Relaxed structures: amorphous Al45Si25Y25B5 oxynitride with 15% N

A learned potential made each cell by melting and quenching, and DFT then relaxed it at 0 K.

A cell of the glass, with its volume free (Al17B2N9O50Si10Y10), relaxed in r2SCAN+rVV10:
98
Lattice="10.469 0 0 0 10.469 0 0 0 10.469" pbc="T T T"
O 1.501 2.439 0.149
Al 6.423 9.534 0.122
O 10.003 0.597 0.406
O 5.098 8.445 0.401
Al 0.208 3.486 0.632
Y 2.878 8.894 0.633
O 7.595 6.966 0.883
O 3.107 0.537 1.127
N 0.795 5.188 1.128
O 3.295 4.703 1.244
Y 5.282 6.342 1.376
Al 8.671 0.504 1.494
N 7.405 9.624 1.716
Al 4.538 3.257 1.829
B 2.056 5.119 1.911
O 3.278 7.166 1.953
Y 1.196 1.139 2.09
O 5.944 4.336 2.144
Si 7.832 8.034 2.165
O 0.032 2.994 2.334
O 8.084 1.861 2.529
O 1.497 9.364 2.48
O 5.544 1.861 2.735
O 9.309 7.81 2.722
O 9.716 0.136 2.93
Al 7.11 3.27 2.961
Al 10.458 4.66 2.991
O 8.477 4.507 3.115
O 6.599 7.504 3.105
Al 10.438 9.017 3.196
O 3.651 3.263 3.398
N 1.863 5.182 3.353
Si 3.405 7.443 3.525
Y 5.856 10.17 3.513
O 4.077 8.925 3.623
Al 8.763 1.124 4.023
O 4.445 6.211 4.067
O 1.514 1.387 4.298
B 8.536 5.205 4.339
Al 4.887 2.383 4.356
O 2.091 7.645 4.467
Al 3.333 4.648 4.574
N 9.915 5.475 4.706
Al 6.159 6.721 4.65
O 7.548 0.148 4.82
O 6.75 2.785 4.85
Al 1.159 6.156 4.922
O 0.008 9.32 4.921
Y 2.476 9.903 4.903
O 4.389 0.863 5.115
N 7.347 5.444 5.14
O 9.592 1.835 5.409
O 4.557 3.619 5.629
O 5.721 8.106 5.573
Si 0.731 1.725 5.68
Al 6.359 4.15 6.085
N 2.41 5.435 6.061
O 8.445 7.849 6.228
Si 9.873 8.647 6.238
O 1.397 3.004 6.451
O 1.278 0.526 6.644
O 0.486 7.505 6.611
Y 7.522 1.23 6.746
O 3.591 9.239 6.75
Si 5.11 8.722 6.911
Y 9.118 5.725 6.954
Y 3.555 1.892 7.11
O 5.599 5.235 7.206
Si 1.771 4.447 7.278
O 7.956 3.738 7.419
O 6.368 9.656 7.449
O 9.371 9.656 7.458
Y 2.379 7.435 7.81
Al 7.806 8.628 7.764
O 5.638 2.017 7.914
O 4.847 7.539 8.047
N 0.531 5.161 8.123
O 2.985 3.855 8.274
O 8.956 1.624 8.394
Si 5.821 6.218 8.408
N 7.452 6.738 8.51
O 2.767 0.913 8.798
Y 0.497 0.288 8.881
Si 8.439 3.082 8.906
O 1.627 8.883 9.283
Si 5.771 2.143 9.578
O 2.524 6.193 9.64
O 7.862 8.909 9.609
O 7.101 3.028 9.837
Al 3.567 4.634 9.819
O 5.16 5.58 9.762
Al 0.713 5.872 9.834
O 9.832 7.039 9.827
O 9.453 3.802 9.919
Si 8.275 7.291 9.892
O 6.049 0.657 10.126
Al 3.045 1.694 10.292
N 4.446 2.878 10.398

A cell of the glass, with its volume free (Al19B2N9O53Si10Y10), relaxed in r2SCAN+rVV10:
103
Lattice="10.6084 0 0 0 10.6084 0 0 0 10.6084" pbc="T T T"
B 2.445 6.515 0.038
O 0.311 2.601 0.24
Si 5.19 10.355 0.213
O 6.744 0.249 0.254
O 9.253 10.324 0.321
O 3.07 2.913 0.426
O 9.608 7.107 0.427
Si 9.377 2.797 0.499
N 3.398 5.728 0.521
O 5.831 3.551 0.621
O 8.755 4.303 0.562
B 0.326 6.977 0.71
Y 1.725 1.253 1.078
Y 5.388 7.511 1.188
O 1.153 9.499 1.223
Al 7.876 9.953 1.395
Al 4.432 3.054 1.53
O 7.398 8.293 1.569
O 4.971 9.846 1.712
O 9.12 2.323 2.114
O 7.009 5.69 2.104
N 0.704 6.954 2.097
O 3.162 7.831 2.127
Y 7.211 3.435 2.279
Si 1.621 8.355 2.351
O 5.322 1.931 2.563
Al 3.221 6.012 2.632
Y 9.022 6.998 2.734
O 3.871 4.18 2.753
O 7.379 0.102 2.937
O 2.805 0.258 2.956
Al 5.581 0.272 3.003
O 4.888 6.553 3.269
O 0.238 0.785 3.366
N 1.666 2.721 3.435
Al 10.335 2.714 3.488
O 9.972 4.451 3.555
Si 6.317 5.869 3.576
O 9.627 8.768 3.801
Si 1.769 1.085 3.916
Si 2.863 3.788 4.036
O 1.673 8.741 4.013
O 6.377 4.375 4.22
N 2.31 5.437 4.181
O 4.971 9.918 4.304
O 7.259 6.906 4.372
Y 9.004 0.05 4.459
Al 0.518 5.28 4.567
Al 3.227 9.642 4.565
O 10.153 6.677 5.067
O 9.67 2.161 5.169
Al 0.351 8.303 5.242
N 2.324 0.595 5.455
N 3.5 3.266 5.529
Y 6.223 8.501 5.456
O 3.745 8.28 5.732
Al 6.58 4.327 6.028
O 7.248 10.464 5.972
O 8.349 4.78 6.058
Si 3.406 1.739 6.241
O 0.863 4.578 6.204
O 10.262 9.686 6.2
Al 8.823 3.088 6.418
Y 3.035 5.428 6.443
O 4.846 1.005 6.478
O 5.426 5.584 6.514
Al 9.069 6.324 6.47
N 7.045 2.611 6.55
O 1.372 7.493 6.749
Si 6.457 1.053 6.783
O 8.257 7.837 6.828
Y 0.494 0.963 7.296
Si 3.811 8.298 7.364
O 5.452 8.622 7.464
Al 9.072 9.258 7.641
O 10.096 3.079 7.72
O 2.709 1.689 7.777
Si 0.353 4.487 7.767
O 9.215 0.424 8.086
N 10.019 5.883 8.09
O 3.789 6.821 8.087
O 3.007 9.465 8.085
Al 5.413 5.688 8.337
O 6.537 0.813 8.413
O 7.006 4.734 8.421
Al 0.674 7.283 8.367
O 1.747 4.485 8.632
O 4.429 4.255 8.783
O 10.423 8.759 8.783
Al 2.94 0.347 8.914
Al 6.323 8.438 8.932
O 7.833 9.196 9.006
Y 6.277 2.91 9.205
Al 8.066 0.385 9.474
O 1.295 0.297 9.6
O 6.231 6.797 9.569
Y 8.337 5.874 9.76
Al 3.045 4.244 9.868
O 5.086 8.954 10.045
O 8.306 2.103 10.077
O 4.07 0.722 10.206
N 1.307 7.054 10.169
Al 0.162 9.638 10.297

A cell of the glass, with its volume free (Al17B2N9O50Si10Y10), relaxed in r2SCAN+rVV10:
98
Lattice="10.6981 0 0 0 10.6981 0 0 0 10.6981" pbc="T T T"
O 4.825 0.454 0.137
O 0.761 3.323 0.121
Al 3.469 7.832 0.241
O 5.186 8.162 0.636
O 7.629 0.098 0.666
O -0.001 5.888 0.809
O 2.705 9.303 0.817
Si 10.346 2.454 0.9
N 2.707 6.279 0.937
O 8.997 3.332 0.989
Al 6.237 0.975 1.096
O 6.433 2.752 1.16
O 2.283 1.008 1.266
Y 0.341 8.098 1.542
Al 3.644 10.614 1.677
O 6.898 5.397 1.878
Y 9.126 5.363 2.243
O 0.13 2.105 2.397
Y 6.492 7.523 2.388
O 5.292 0.453 2.495
O 9.006 7.682 2.607
Al 6.465 3.869 2.665
Si 2.787 6.36 2.676
Al 1.353 0.772 2.772
O 4.297 7 3.004
O 0.339 9.984 3.093
N 1.571 7.403 3.26
O 2.883 10.315 3.364
O 10.67 4.724 3.482
O 6.882 9.456 3.636
O 2.68 5.066 3.659
O 7.92 3.871 3.762
Si 6.131 0.17 3.954
Al 0.566 3.177 3.973
O 5.369 3.796 4.015
O 7.4 1.179 4.122
O 1.95 1.881 4.083
Y 9.102 9.306 4.127
Al 1.848 8.96 4.2
O 6.39 6.955 4.501
Al 4.655 7.049 4.77
O 10.003 2.318 4.906
Al 8.278 2.509 4.897
O 4.952 0.355 5.019
Al 3.201 0.575 4.959
Y 0.732 6.052 5.041
Y 3.555 3.796 5.243
N 3.367 8.244 5.313
O 0.351 8.424 5.408
Y 6.82 5.065 5.455
O 9.126 6.229 5.478
O 1.292 3.91 5.626
O 1.795 10.373 5.652
O 4.587 5.716 5.983
O 3.11 1.753 6.294
O 8.305 8.682 6.304
B 2.796 7.674 6.361
Y 0.76 1.914 6.473
N 10.043 10.675 6.506
N 7.703 3.135 6.622
Si 0.65 9.589 6.575
Si 8.725 7.138 6.74
O 7.336 0.307 6.934
Si 8.613 10.107 7.167
N 2.095 6.999 7.272
O 7.402 6.368 7.376
Al 6.935 1.797 7.669
O 3.97 3.707 7.667
O 9.744 7.217 7.944
Al 3.576 2.028 7.955
O 10.395 3.455 8.238
Al 8.63 3.594 8.174
Y 3.809 5.744 8.152
N 1.105 9.228 8.172
O 5.349 1.524 8.417
B 1.924 7.902 8.612
O 3.343 0.294 8.736
O 1.842 2.236 8.657
O 8.862 9.767 8.75
O 5.771 9.575 8.899
Si 7.261 6.158 9.049
Al 10.312 8.407 9.107
Si 4.871 0.136 9.217
O 7.901 2.147 9.192
Si 0.994 3.502 9.234
O 5.627 6.452 9.163
O 3.349 7.904 9.165
O 1.801 4.921 9.348
N 7.85 4.682 9.43
N 1.054 7.424 9.77
Al 6.004 8.13 9.8
O 7.674 7.504 9.906
Y 1.557 0.012 10.052
Al 8.976 10.604 10.341
O 10.207 1.179 10.598
Al 7.609 3.316 10.589
Si 1.35 6.001 10.601
O 10.259 9.414 10.668

A cell of the glass, with its volume free (Al19B2N9O53Si10Y10), relaxed in r2SCAN+rVV10:
103
Lattice="10.9452 0 0 0 10.9452 0 0 0 10.9452" pbc="T T T"
O 1.832 1.748 0.011
N 8.671 0.534 0.087
Al 8.942 7.735 0.066
O 5.574 5.243 0.515
Y 3.259 4.35 0.573
Y 9.712 4.455 0.732
O 7.799 8.877 0.744
O 0.974 4.175 0.911
O 7.675 3.527 1.126
Al 2.233 0.378 1.182
Al 0.768 2.504 1.21
O 3.069 6.473 1.218
O 10.4 7.861 1.169
O 0.62 10.5 1.224
Si 5.27 1.141 1.34
Al 8.081 1.84 1.279
O 4.899 2.764 1.267
Al 9.989 0.184 1.413
O 9.989 2.085 1.599
Y 5.285 7.178 1.747
Al 6.071 4.046 1.787
O 3.875 0.498 1.969
O 6.716 1.147 2.246
O 5.641 9.276 2.214
B 2.592 7.134 2.335
O 1.617 1.699 2.476
O 9.805 5.684 2.563
Si 10.676 7.128 2.616
O 1.308 6.925 2.807
O 5.067 5.241 2.863
O 7.268 6.977 2.929
O 9.288 10.591 2.884
O 3.451 7.972 2.979
Y 7.508 9.154 3.129
O 6.349 3.366 3.608
Y 4.229 10.003 3.661
Al 8.596 6.256 3.813
N 9.853 7.714 4.001
Al 1.351 1.393 4.127
Si 5.144 4.365 4.214
O 3.745 3.624 4.346
O 2.104 10.796 4.402
Al 9.413 0.119 4.55
Al 6.628 1.809 4.542
O 5.059 1.003 4.647
O 7.753 0.458 4.872
O 10.691 1.191 4.876
O 6.058 9.171 4.959
O 8.247 5.179 5.096
O 1.619 2.583 5.407
Si 10.472 8.332 5.491
N 5.6 5.053 5.72
O 9.479 9.675 5.701
N 1.15 8.646 5.818
Al 3.051 3.382 5.9
Si 2.018 10.083 5.943
N 7.135 2.778 6.121
O 3.821 7.199 6.092
Al 4.87 8.591 6.147
Si 7.24 4.483 6.156
Al 4.522 0.707 6.282
N 3.707 9.999 6.255
Al 0.458 1.781 6.498
O 2.928 4.956 6.661
Si 4.386 5.789 6.687
O 10.163 7.219 6.664
Y 7.535 10.006 6.789
O 1.341 0.289 6.939
O 3.97 2.292 6.932
O 10.154 2.86 7.071
Y 1.502 6.771 7.127
O 6.026 0.587 7.219
O 6.196 8.254 7.272
Si 7.024 1.899 7.551
O 7.613 4.976 7.673
O 8.332 1.051 8.123
O 4.804 6.035 8.197
O 1.311 2.62 8.292
Si 10.842 3.503 8.388
O 0.046 5.113 8.379
Y 9.116 6.433 8.397
Al 4.358 2.392 8.688
O 6.159 2.661 8.723
Si 6.153 8.277 8.908
O 3.495 0.862 9.034
N 2.115 7.801 9.009
O 7.103 9.614 9.1
Al 1.697 1.156 9.239
B 3.369 8.121 9.224
O 0.129 0.276 9.39
Y 6.091 4.895 9.414
Al 9.509 1.151 9.481
O 6.962 7.045 9.515
O 9.76 8.291 9.534
N 4.59 8.697 9.485
O 3.953 3.788 9.607
O 9.984 2.93 9.706
Al 4.223 10.481 10.052
Y 0.687 9.101 10.334
O 8.932 6.006 10.599
Al 7.245 10.304 10.743
O 2.693 10.145 10.848
N 5.654 0.302 10.876

A cell of the glass, with its volume free (Al17B2N9O50Si10Y10), relaxed in r2SCAN+rVV10:
98
Lattice="10.5151 0 0 0 10.5151 0 0 0 10.5151" pbc="T T T"
Si 7.093 2.993 0.038
O 3.288 0.287 0.106
O 5.831 10.216 0.061
O 5.332 7.038 0.232
O 1.523 6.958 0.378
O 0.136 2.524 0.537
N 5.823 3.965 0.537
Al 9.823 4.058 0.645
O 9.548 9.106 0.864
Si 8.241 8.164 0.962
O 7.816 1.908 1.084
Si 4.58 10.454 1.071
Y 1.857 9.075 1.223
Y 3.721 3.604 1.324
O 8.519 6.594 1.271
Y 9.9 0.677 1.431
O 4.88 1.465 1.814
O 0.795 4.502 1.997
Al 1.715 6.082 1.958
O 7.162 8.656 2.047
O 8.668 4.011 2.096
N 3.968 9.233 2.071
O 3.374 5.744 2.331
Y 5.046 7.298 2.369
O 2.098 2.225 2.736
Al 8.243 5.577 2.655
Al 8.139 2.329 2.789
O 0.978 7.394 2.832
O 1.006 10.328 2.938
Si 0.83 3.217 3.05
O 8.345 0.439 3.157
O 10.012 2.279 3.258
Si 4.985 1.86 3.429
O 6.671 5.537 3.439
N 4.322 3.438 3.645
Al 2.382 0.671 3.717
Al 7.487 9.353 3.687
N 6.641 2.419 3.945
O 9.213 6.013 4.061
Al 10.306 7.418 4.088
N 4.172 0.652 4.235
Al 5.845 4.218 4.231
O 6.039 8.242 4.242
O 9.086 8.711 4.228
O 1.285 3.917 4.459
Y 9.927 0.252 4.769
Al 3.008 3.737 4.831
Al 5.002 9.639 4.822
O 1.477 0.906 5.288
Si 7.012 1.495 5.413
N 6.748 10.318 5.359
Y 7.649 6.346 5.646
O 8.589 1.747 5.742
O 3.111 5.2 5.748
O 5.702 5.106 5.82
N 0.537 7.268 5.773
O 3.874 8.956 5.931
O 3.134 2.542 6.26
Y 0.636 5.056 6.396
B 0.288 8.38 6.405
O 6.202 2.34 6.549
Si 1.679 1.808 6.641
Si 4.353 5.365 6.793
O 10.454 9.556 6.812
O 0.464 2.828 6.858
O 8.905 4.97 7.015
O 8.054 7.865 7.041
Al 7.085 9.329 6.97
Al 4.662 2.487 7.377
Si 4.118 8.448 7.432
O 4.209 6.816 7.453
Y 8.58 2.605 7.813
N 4.327 4.171 8.029
O 7.729 0.019 8.094
O 1.87 1.011 8.052
N 5.628 8.98 8.068
O 1.701 5.093 8.202
O 4.571 0.991 8.273
O 2.963 8.968 8.443
O 6.456 6.073 8.783
Al 3.154 0.113 8.887
O 9.863 1.363 8.879
Y 8.621 6.088 8.906
Al 6.161 0.368 8.975
Si 2.852 4.322 8.982
Y 9.672 9.645 8.971
O 10.476 7.476 9.095
O 6.764 2.09 9.221
Al 6.13 7.785 9.373
Al 0.932 1.739 9.63
O 2.367 2.929 9.716
O 8.406 3.895 9.918
O 7.796 8.185 9.884
Al 5.3 5.359 9.973
B 0.537 6.621 10.005
O 3.503 5.146 10.227
O 10.4 5.4 10.163
O 0.847 0.027 10.339

A cell of the glass, with its volume free (Al18B2N9O50Si10Y9), relaxed in r2SCAN+rVV10:
98
Lattice="10.6599 0 0 0 10.6599 0 0 0 10.6599" pbc="T T T"
Al 6.751 1.865 0.172
Si 6.72 7.311 0.183
O 8.247 7.854 0.197
Y 9.745 9.502 0.217
O 1.558 5.861 0.431
Al 2.918 4.843 0.691
O 5.742 0.566 0.826
Al 9.359 6.526 0.817
N 4.753 4.927 0.854
O 10.576 7.746 1.02
Al 3.994 0.524 1.145
O 0.756 2.08 1.251
Y 2.044 7.941 1.282
Al 9.623 1.863 1.494
O 6.507 2.949 1.681
O 6.074 7.363 1.663
O 3.213 9.777 1.793
O 9.713 0.133 2.097
Al 4.664 3.501 2.071
N 8.506 5.685 2.189
Al 4.979 6.196 2.294
N 4.049 1.819 2.433
O 2.88 4.254 2.439
Al 7.603 4.125 2.539
N 8.868 2.811 2.859
O 3.506 6.854 2.998
Y 6.176 1.132 3.156
O 5.635 4.674 3.238
Y 2.059 2.246 3.296
B 8.493 6.512 3.358
O 1.233 8.322 3.394
O 9.311 7.663 3.47
Al 9.42 10.639 3.845
Y 3.133 9.412 3.99
O 0.532 3.792 4.143
O 7.723 10.405 4.092
Si 9.751 3.001 4.299
Y 2.233 5.356 4.254
Si 10.612 8.07 4.34
O 7.721 6.216 4.427
O 5.127 10.281 4.391
O 10.138 1.4 4.695
O 2.227 0.619 4.774
O 6.246 2.615 4.941
Al 5.257 4.103 4.937
O 3.544 3.46 5.01
O 10.217 9.53 5.039
Al 6.566 9.945 5.35
O 8.759 3.47 5.472
N 0.386 6.855 5.474
Al 6.946 6.585 5.927
N 5.449 5.569 5.975
O 6.266 8.302 6.017
N 2.803 8.387 6.035
Al 7.557 2.429 6.243
Y 3.248 1.518 6.379
O 7.059 0.629 6.491
O 2.573 5.785 6.47
Si 1.737 7.216 6.552
Al 4.517 8.531 6.655
Y 0.016 0.567 6.796
O 1.293 2.546 6.836
Al 10.032 6.137 6.845
O 4.757 10.201 7.043
O 8.307 6.301 7.139
Al 4.182 5.716 7.207
O 6.746 3.432 7.522
O 10.214 4.491 7.538
O 8.938 2.029 7.68
Al 5.903 0.519 7.84
O 1.887 0.149 7.894
Si 0.837 3.55 8.017
O 0.73 7.025 7.963
O 4.418 7.347 8.015
O 4.759 1.878 8.071
Si 5.391 3.322 8.414
O 4.331 4.474 8.379
O 1.737 4.668 8.701
Y 8.255 4.66 8.751
O 9.547 10.503 8.81
Si 8.634 1.173 9.053
O 6.979 0.853 9.157
O 0.601 2.452 9.289
Si 2.273 10.241 9.348
O 3.732 9.54 9.355
Al 0.833 5.929 9.493
Si 4.401 8.064 9.517
O 5.951 8.363 9.846
O 6.014 3.376 9.954
O 9.798 5.664 9.97
N 6.756 5.727 10.139
O 1.202 9.367 10.15
O 2.614 0.871 10.389
Si 1.637 2.245 10.54
O 3.602 7.193 10.54
N 8.641 1.893 10.604
O 2.803 3.285 10.628
B 5.798 4.816 10.573
